Relaxed structures: Fd-3m Si(110) on I4/mmm OsAl2(101)

4 cells of Si(110) on 6 of OsAl2(101), with [1-11] along [1-1-1]; the film is strained by +0.4% and −0.1% in the plane and +0.0% along its normal. The learned potential PET-MAD placed the film on the substrate, for up to three pairs of terminations. DFT then relaxed up to 6 Å on each side of the interface, with the rest of the substrate held and the rest of the film rigid, and the same atoms of each slab alone.

The interface (Al96H8Os48Si96), relaxed in r2SCAN+rVV10:
248
Lattice="-3.1491 -8.8632 0 9.4473 0 0 0 0 60.48" pbc="T T F"
Al -1.575 -8.099 7.072
Al 1.574 -8.099 7.072
Al 4.723 -8.099 7.072
Al 0 -3.668 7.072
Al 3.149 -3.668 7.072
Al 6.298 -3.668 7.072
Os -1.573 -5.385 8.055
Os 1.576 -5.385 8.055
Os 4.725 -5.385 8.055
Os 0.002 -0.953 8.055
Os 3.151 -0.953 8.055
Os 6.3 -0.953 8.055
Al 0.001 -7.187 8.993
Al 3.151 -7.187 8.993
Al 6.3 -7.187 8.993
Al 1.576 -2.756 8.993
Al 4.725 -2.756 8.993
Al 7.874 -2.756 8.993
Al 0.001 -4.737 9.908
Al 3.15 -4.737 9.908
Al 6.299 -4.737 9.908
Al 1.576 -0.305 9.908
Al 4.725 -0.305 9.908
Al 7.874 -0.305 9.908
Os -1.574 -6.543 10.993
Os 1.575 -6.543 10.993
Os 4.724 -6.543 10.993
Os 0.001 -2.111 10.993
Os 3.15 -2.111 10.993
Os 6.299 -2.111 10.993
Al 0.001 -8.357 11.948
Al 3.15 -8.357 11.948
Al 6.299 -8.357 11.948
Al 1.575 -3.925 11.948
Al 4.725 -3.925 11.948
Al 7.874 -3.925 11.948
Al 0 -5.891 12.924
Al 3.149 -5.891 12.924
Al 6.298 -5.891 12.924
Al 1.575 -1.46 12.924
Al 4.724 -1.46 12.924
Al 7.873 -1.46 12.924
Os -1.575 -7.7 13.92
Os 1.575 -7.7 13.92
Os 4.724 -7.7 13.92
Os 0 -3.269 13.92
Os 3.149 -3.269 13.92
Os 6.298 -3.269 13.92
Al -1.575 -5.078 14.917
Al 1.575 -5.078 14.917
Al 4.724 -5.078 14.917
Al 0 -0.646 14.917
Al 3.149 -0.646 14.917
Al 6.298 -0.646 14.917
Al 0 -7.01 15.867
Al 3.149 -7.01 15.867
Al 6.298 -7.01 15.867
Al 1.575 -2.578 15.867
Al 4.724 -2.578 15.867
Al 7.873 -2.578 15.867
Os -1.575 -8.819 16.864
Os 1.575 -8.819 16.864
Os 4.724 -8.819 16.864
Os 0 -4.388 16.864
Os 3.149 -4.388 16.864
Os 6.298 -4.388 16.864
Al -1.575 -6.197 17.861
Al 1.575 -6.197 17.861
Al 4.724 -6.197 17.861
Al 0 -1.765 17.861
Al 3.149 -1.765 17.861
Al 6.298 -1.765 17.861
Al 0 -8.129 18.811
Al 3.149 -8.129 18.811
Al 6.298 -8.129 18.811
Al 1.575 -3.697 18.811
Al 4.724 -3.697 18.811
Al 7.873 -3.697 18.811
Os 0 -5.507 19.808
Os 3.149 -5.507 19.808
Os 6.298 -5.507 19.808
Os 1.575 -1.075 19.808
Os 4.724 -1.075 19.808
Os 7.873 -1.075 19.808
Al -1.575 -7.316 20.804
Al 1.575 -7.316 20.804
Al 4.724 -7.316 20.804
Al 0 -2.884 20.804
Al 3.149 -2.884 20.804
Al 6.298 -2.884 20.804
Al -1.575 -4.816 21.754
Al 1.575 -4.816 21.754
Al 4.724 -4.816 21.754
Al 0 -0.385 21.754
Al 3.149 -0.385 21.754
Al 6.298 -0.385 21.754
Os 0 -6.625 22.751
Os 3.149 -6.625 22.751
Os 6.298 -6.625 22.751
Os 1.575 -2.194 22.751
Os 4.724 -2.194 22.751
Os 7.873 -2.194 22.751
Al -1.575 -8.435 23.748
Al 1.575 -8.435 23.748
Al 4.724 -8.435 23.748
Al 0 -4.003 23.748
Al 3.149 -4.003 23.748
Al 6.298 -4.003 23.748
Al -1.569 -5.941 24.685
Al 1.581 -5.931 24.696
Al 4.717 -5.931 24.702
Al -0.001 -1.501 24.695
Al 3.162 -1.502 24.715
Al 6.283 -1.502 24.706
Os 0.022 -7.774 25.709
Os 3.13 -7.752 25.71
Os 6.303 -7.746 25.688
Os 1.577 -3.309 25.711
Os 4.728 -3.318 25.712
Os 7.862 -3.335 25.675
Al 6.32 -5.176 26.689
Al 0.022 -5.135 26.696
Al 3.131 -5.102 26.731
Al 1.572 -0.724 26.715
Al 7.852 -0.665 26.688
Al 4.731 -0.699 26.78
Al -1.466 -7.124 27.602
Al 4.665 -7.027 27.595
Al -0.099 -2.677 27.574
Al 6.338 -2.71 27.634
Al 1.562 -7.046 27.666
Al 3.198 -2.682 27.708
Os 6.205 -8.839 28.6
Os -1.552 -4.537 28.567
Os 4.802 -4.519 28.653
Os 1.546 -4.439 28.688
Os 3.166 -8.755 28.818
Os 3.182 -0.053 28.841
Al 6.423 -6.421 29.387
Al 1.38 -1.805 29.372
Al 3.138 -6.188 29.639
Al 4.872 -2.078 29.639
Al 7.853 -1.797 29.588
Al -0.008 -6.258 29.69
Si 4.861 -8.14 30.598
Si 1.608 -8.287 30.693
Si 5.122 -5.19 31
Si 1.373 -3.628 31.002
Si -1.891 -5.4 31.339
Si -0.944 -3.309 31.343
Si 2.486 -1.061 31.304
Si 4.635 -1.403 31.85
Si 1.426 -6.793 32.819
Si 8.418 -0.012 32.915
Si 2.178 -4.531 33.027
Si 1.332 -0.013 33.033
Si -0.946 -6.698 33.062
Si 4.517 -4.553 33.168
Si 7.796 -2.249 33.265
Si 5.512 -2.476 33.579
Si 2.186 -7.798 34.914
Si 4.548 -7.872 34.95
Si 5.368 -5.693 35.025
Si -1.707 -5.622 35.016
Si 1.449 -3.426 34.995
Si 2.155 -1.166 34.966
Si -0.872 -3.425 35.092
Si 4.51 -1.125 35.142
Si -0.941 -6.736 36.936
Si 1.416 -6.736 36.935
Si 2.208 -4.521 36.936
Si 4.566 -4.52 36.935
Si 5.358 -2.305 36.936
Si 7.715 -2.305 36.935
Si 1.416 -0.089 36.935
Si 8.507 -0.089 36.936
Si 2.209 -7.844 38.856
Si 4.565 -7.844 38.855
Si -1.733 -5.628 38.855
Si 5.358 -5.628 38.856
Si -0.941 -3.413 38.856
Si 1.416 -3.413 38.855
Si 2.208 -1.197 38.856
Si 4.566 -1.197 38.855
Si -0.941 -6.736 40.776
Si 1.416 -6.736 40.775
Si 2.208 -4.521 40.776
Si 4.566 -4.52 40.775
Si 5.358 -2.305 40.776
Si 7.715 -2.305 40.775
Si 1.416 -0.089 40.775
Si 8.507 -0.089 40.776
Si 2.209 -7.844 42.696
Si 4.565 -7.844 42.695
Si -1.733 -5.628 42.695
Si 5.358 -5.628 42.696
Si -0.941 -3.413 42.696
Si 1.416 -3.413 42.695
Si 2.208 -1.197 42.696
Si 4.566 -1.197 42.695
Si -0.941 -6.736 44.616
Si 1.416 -6.736 44.615
Si 2.208 -4.521 44.616
Si 4.566 -4.52 44.615
Si 5.358 -2.305 44.616
Si 7.715 -2.305 44.615
Si 1.416 -0.089 44.615
Si 8.507 -0.089 44.616
Si 2.209 -7.844 46.536
Si 4.565 -7.844 46.535
Si -1.733 -5.628 46.535
Si 5.358 -5.628 46.536
Si -0.941 -3.413 46.536
Si 1.416 -3.413 46.535
Si 2.208 -1.197 46.536
Si 4.566 -1.197 46.535
Si -0.94 -6.732 48.45
Si 1.416 -6.729 48.446
Si 2.209 -4.516 48.45
Si 4.565 -4.513 48.446
Si 5.358 -2.301 48.45
Si 7.714 -2.298 48.446
Si 1.416 -0.082 48.446
Si 8.507 -0.085 48.45
Si 2.212 -7.836 50.36
Si 4.565 -7.832 50.358
Si -1.734 -5.616 50.358
Si 5.361 -5.621 50.36
Si -0.938 -3.405 50.36
Si 1.416 -3.4 50.358
Si 2.212 -1.189 50.36
Si 4.565 -1.185 50.358
Si -0.934 -6.733 52.256
Si 1.409 -6.715 52.253
Si 2.216 -4.518 52.256
Si 4.558 -4.499 52.253
Si 5.365 -2.302 52.256
Si 7.707 -2.283 52.253
Si 1.409 -0.067 52.253
Si 8.514 -0.086 52.256
H 4.869 -8.238 53.473
H 1.905 -7.423 53.472
H -1.43 -6.022 53.473
H 5.054 -5.207 53.472
H 1.719 -3.806 53.473
H 8.203 -2.991 53.472
H 4.869 -1.591 53.473
H 1.905 -0.775 53.472

The strained slab of Fd-3m Si(110) alone (H8Si96), relaxed in r2SCAN+rVV10:
104
Lattice="-3.1491 -8.8632 0 9.4473 0 0 0 0 35.84" pbc="T T F"
Si 2.127 -7.779 6.686
Si 5.276 -5.563 6.686
Si -1.022 -3.347 6.686
Si 2.127 -1.131 6.686
Si 4.353 -7.591 7.374
Si 7.502 -5.375 7.374
Si 1.204 -3.159 7.374
Si 4.353 -0.943 7.374
Si -0.911 -6.846 8.807
Si 1.431 -6.827 8.75
Si 2.238 -4.631 8.807
Si 4.581 -4.611 8.75
Si 5.387 -2.415 8.807
Si 7.73 -2.396 8.75
Si 1.432 -0.18 8.75
Si 8.536 -0.199 8.807
Si 2.201 -7.903 10.7
Si 4.559 -7.904 10.717
Si -1.739 -5.688 10.717
Si 5.35 -5.687 10.7
Si -0.948 -3.472 10.7
Si 1.41 -3.472 10.717
Si 2.201 -1.256 10.7
Si 4.559 -1.256 10.717
Si -0.939 -6.806 12.633
Si 1.418 -6.806 12.631
Si 2.21 -4.59 12.633
Si 4.567 -4.59 12.631
Si 5.359 -2.374 12.633
Si 7.716 -2.374 12.631
Si 1.418 -0.158 12.631
Si 8.508 -0.158 12.633
Si 2.21 -7.914 14.553
Si 4.567 -7.914 14.551
Si -1.731 -5.698 14.551
Si 5.359 -5.698 14.553
Si -0.939 -3.482 14.553
Si 1.418 -3.482 14.551
Si 2.21 -1.266 14.553
Si 4.567 -1.266 14.551
Si -0.939 -6.806 16.473
Si 1.418 -6.806 16.471
Si 2.21 -4.59 16.473
Si 4.567 -4.59 16.471
Si 5.359 -2.374 16.473
Si 7.716 -2.374 16.471
Si 1.418 -0.158 16.471
Si 8.508 -0.158 16.473
Si 2.21 -7.914 18.393
Si 4.567 -7.914 18.392
Si -1.731 -5.698 18.392
Si 5.359 -5.698 18.393
Si -0.939 -3.482 18.393
Si 1.418 -3.482 18.392
Si 2.21 -1.266 18.393
Si 4.567 -1.266 18.392
Si -0.939 -6.806 20.313
Si 1.418 -6.806 20.311
Si 2.21 -4.59 20.313
Si 4.567 -4.59 20.311
Si 5.359 -2.374 20.313
Si 7.716 -2.374 20.311
Si 1.418 -0.158 20.311
Si 8.508 -0.158 20.313
Si 2.21 -7.914 22.233
Si 4.567 -7.914 22.232
Si -1.731 -5.698 22.232
Si 5.359 -5.698 22.233
Si -0.939 -3.482 22.233
Si 1.418 -3.482 22.232
Si 2.21 -1.266 22.233
Si 4.567 -1.266 22.232
Si -0.939 -6.802 24.147
Si 1.418 -6.799 24.143
Si 2.211 -4.586 24.147
Si 4.567 -4.583 24.143
Si 5.36 -2.37 24.147
Si 7.716 -2.367 24.143
Si 1.418 -0.151 24.143
Si 8.509 -0.154 24.147
Si 2.213 -7.906 26.056
Si 4.566 -7.902 26.055
Si -1.732 -5.686 26.055
Si 5.362 -5.69 26.056
Si -0.936 -3.474 26.056
Si 1.417 -3.47 26.055
Si 2.213 -1.258 26.056
Si 4.566 -1.254 26.055
Si -0.932 -6.803 27.953
Si 1.41 -6.784 27.95
Si 2.217 -4.587 27.953
Si 4.56 -4.568 27.95
Si 5.366 -2.371 27.953
Si 7.709 -2.353 27.95
Si 8.515 -0.155 27.953
Si 1.411 -0.137 27.95
H 4.87 -8.308 29.17
H 1.907 -7.492 29.169
H -1.428 -6.092 29.17
H 5.056 -5.276 29.169
H 1.721 -3.876 29.17
H 8.205 -3.061 29.169
H 4.87 -1.66 29.17
H 1.907 -0.845 29.169
